Monoclinic Ca4Mg2Co3Rh from first principles

Ca4Mg2Co3Rh was built from Ca2MgRh2 (Immm; itself a constructed crystal) by replacing 75% of the Rh by Co in an ordered pattern.

How was it computed?
The geometry is from PBEsol (420 eV cutoff) under symmetry constraints. Values from the hybrid HSE06 and the machine-learned potential MACE-MPA-0 follow a separate relaxation.

Computing times, on virtual CPUs of a shared AMD EPYC server
Method | k-points | One run
PBEsol | 6×6×6 | 4.1 min on 1 CPU
r2SCAN | 6×6×6 | 4 min on 2 CPUs
HSE06 | 6×6×6 | 2.7 min on 16 CPUs
HISS | 6×6×6 | 2.9 min on 16 CPUs
MACE-MPA-0 | n/a | under 1 s on 1 CPU
PBEsol+DMFT (w2dynamics) | 8×8×8 | not given
One run is the wall time to compute the 10-atom cell from scratch, at fixed geometry with those k-points, plus any analysis of its bands, orbitals and charges, which differs between methods. DMFT's k-points and times are for primitive cells, which can have fewer atoms, and one run covers its bands and all the iterations of its loop.

HSE06 tends to make a metal's bands too wide and its moments too large, so a GGA is often nearer to measurement. Bulk Ca4Mg2Co3Rh was computed with parallel spins. At its relaxed geometry under PBEsol, the lower of two antiparallel starts ends within 15 meV per magnetic atom, so the true order is left open.

What does the calculation predict?
Formation energy (eV/atom): PBEsol gives 0.045, MACE-MPA-0 gives −0.015
Spin moment per atom (μB): PBEsol gives 0.25, HSE06 gives 0.54
Volume per atom (Å³): PBEsol gives 20.25, MACE-MPA-0 gives 21.83
Bulk modulus (GPa): PBEsol gives 59, MACE-MPA-0 gives 40

It has no band gap in PBEsol. It has none in HSE06 or HISS either. Dynamical mean-field theory (PBEsol+DMFT in w2dynamics; U = 7.3 eV and J = 0.88 eV on Co d; U = 4.5 eV and J = 0.67 eV on Rh d) describes the paramagnet at 600 K. Such results depend on U and J. The paramagnet is a Fermi liquid. It has a mass enhancement of 2.2 and unscreened d moments of up to 0.9 μB.

What is known of its stability?
At 0 K, PBEsol finds no imaginary vibration at the zone centre, though MACE-MPA-0 finds it unstable, with imaginary vibration in a supercell of 80 atoms (down to 59i cm⁻¹). In PBEsol it is unstable against its elements.

Where are the atoms?
data_Ca4Mg2Co3Rh
_symmetry_space_group_name_H-M 'C2'
_symmetry_Int_Tables_number 5
_cell_length_a 9.908
_cell_length_b 5.202
_cell_length_c 8.76
_cell_angle_alpha 90
_cell_angle_beta 116.25
_cell_angle_gamma 90
loop_
_atom_site_label
_atom_site_fract_x
_atom_site_fract_y
_atom_site_fract_z
Mg1 0.001 0.0006 0.2549
Ca1 0.2997 0.0009 0.1505
Ca2 0.2985 0.0023 0.6487
Co1 0 0.2614 0
Co2 0 0.2817 0.5
Rh1 0 0.7289 0
Co3 0 0.7202 0.5